Relaxed structures: In0.8125Al0.125Ga0.0625As/In0.25Al0.75As0.25Sb0.75 on In0.25Al0.75As0.25Sb0.75(001)

Each layer is strained to the substrate's lattice, and an alloy is one quasirandom cell.

Bulk In0.8125Al0.125Ga0.0625As, strained in its (001) plane (2 Al, 16 As, 1 Ga and 13 In atoms), relaxed in r2SCAN+rVV10:
32
Lattice="8.6748 0 0 0 8.6748 0 0 0 11.7141" pbc="T T T"
Al 4.376 4.372 0.733
In 8.638 4.373 0.735
In 4.376 8.641 0.731
In 8.633 8.636 0.732
As 2.27 4.353 2.078
As 6.405 4.439 2.197
As 2.167 8.669 2.166
As 6.504 8.577 2.287
In 2.187 2.194 3.632
In 6.49 2.19 3.637
In 2.184 6.488 3.627
Al 6.487 6.489 3.63
As 4.439 6.507 5.032
As 8.572 6.494 5.002
As 8.666 2.176 5.124
As 4.348 2.168 5.155
In 4.375 4.378 6.588
In 8.637 4.376 6.581
In 4.373 8.633 6.596
In 8.635 8.632 6.589
As 2.168 4.347 8.024
As 6.507 4.435 8.141
As 2.176 8.666 8.055
As 6.494 8.571 8.171
In 2.193 2.187 9.546
In 2.189 6.49 9.54
In 6.488 2.182 9.551
Ga 6.487 6.483 9.551
As 8.577 6.503 10.898
As 8.669 2.167 11.011
As 4.434 6.406 10.987
As 4.351 2.27 11.1

A superlattice of the two layers (21 Al, 32 As, 1 Ga, 26 In and 16 Sb atoms), relaxed in r2SCAN:
96
Lattice="8.6748 0 0 0 8.6748 0 0 0 35.9477" pbc="T T T"
Al 4.391 4.364 0.622
In 4.35 8.638 0.573
In 8.672 8.623 0.735
In 8.617 4.376 0.785
As 2.305 4.325 2.03
As 2.215 0.01 2.137
As 6.358 4.453 2.18
As 6.466 8.553 2.199
In 2.216 2.195 3.623
In 6.467 2.169 3.586
In 2.213 6.479 3.578
Al 6.462 6.499 3.607
As 4.436 6.507 5.036
As 8.578 6.494 4.952
As 8.658 2.174 5.076
As 4.362 2.166 5.161
In 4.378 4.378 6.599
In 8.634 4.376 6.555
In 4.372 8.632 6.602
In 8.634 8.63 6.559
As 2.159 4.347 8.033
As 2.166 8.668 8.048
As 6.516 4.437 8.151
As 6.502 8.572 8.166
In 2.189 2.178 9.561
In 6.492 2.178 9.568
In 2.186 6.501 9.552
Ga 6.492 6.492 9.563
As 8.576 6.523 10.924
As 8.669 2.152 11.041
As 4.437 6.424 11.011
As 4.351 2.257 11.125
In 8.648 4.376 12.45
Al 4.37 4.375 12.456
In 4.388 8.642 12.522
In 8.619 8.636 12.515
As 2.267 4.368 13.81
As 6.412 4.444 13.896
As 2.161 8.664 13.954
As 6.509 8.589 14.127
In 2.175 2.217 15.377
In 6.5 2.267 15.43
Al 6.494 6.429 15.398
In 2.175 6.475 15.415
As 4.45 6.398 16.812
As 8.558 6.384 16.826
As 0.014 2.295 16.936
As 4.321 2.287 16.919
In 4.441 8.652 18.233
Al 0.062 4.377 18.314
Al 4.277 4.376 18.258
In 8.546 8.648 18.289
As 2.206 4.463 19.67
Sb 6.471 4.329 19.789
Sb 2.189 8.575 19.822
As 6.455 0.007 19.934
In 2.261 2.297 21.248
Al 6.392 2.097 21.295
Al 2.284 6.38 21.277
Al 6.39 6.574 21.262
As 4.354 6.488 22.717
Sb 8.661 6.492 22.693
As 4.421 2.171 22.809
Sb 8.593 2.17 22.797
Al 4.387 4.352 24.104
Al 4.357 8.648 24.111
Al 8.638 4.364 24.267
Al 8.666 8.637 24.271
Sb 2.209 4.411 25.67
Sb 2.212 8.588 25.7
Sb 6.472 4.347 25.769
Sb 6.474 8.667 25.803
In 2.174 2.164 27.34
Al 6.499 2.206 27.347
Al 2.182 6.496 27.325
Al 6.498 6.473 27.342
Sb 4.34 6.424 28.869
Sb 8.674 6.442 28.892
Sb 8.594 2.244 28.998
Sb 4.419 2.26 28.969
Al 4.26 4.375 30.543
In 4.445 8.649 30.538
Al 0.082 4.378 30.588
In 8.54 8.647 30.648
As 2.207 4.428 31.961
Sb 6.474 4.355 32.05
Sb 2.212 8.597 32.167
As 6.425 8.662 32.279
Al 6.369 2.127 33.58
In 2.286 2.316 33.61
Al 2.311 6.35 33.559
Al 6.372 6.546 33.598
Sb 0.016 6.472 34.931
As 4.335 6.37 35.039
Sb 8.564 2.185 35.056
As 4.455 2.288 35.15
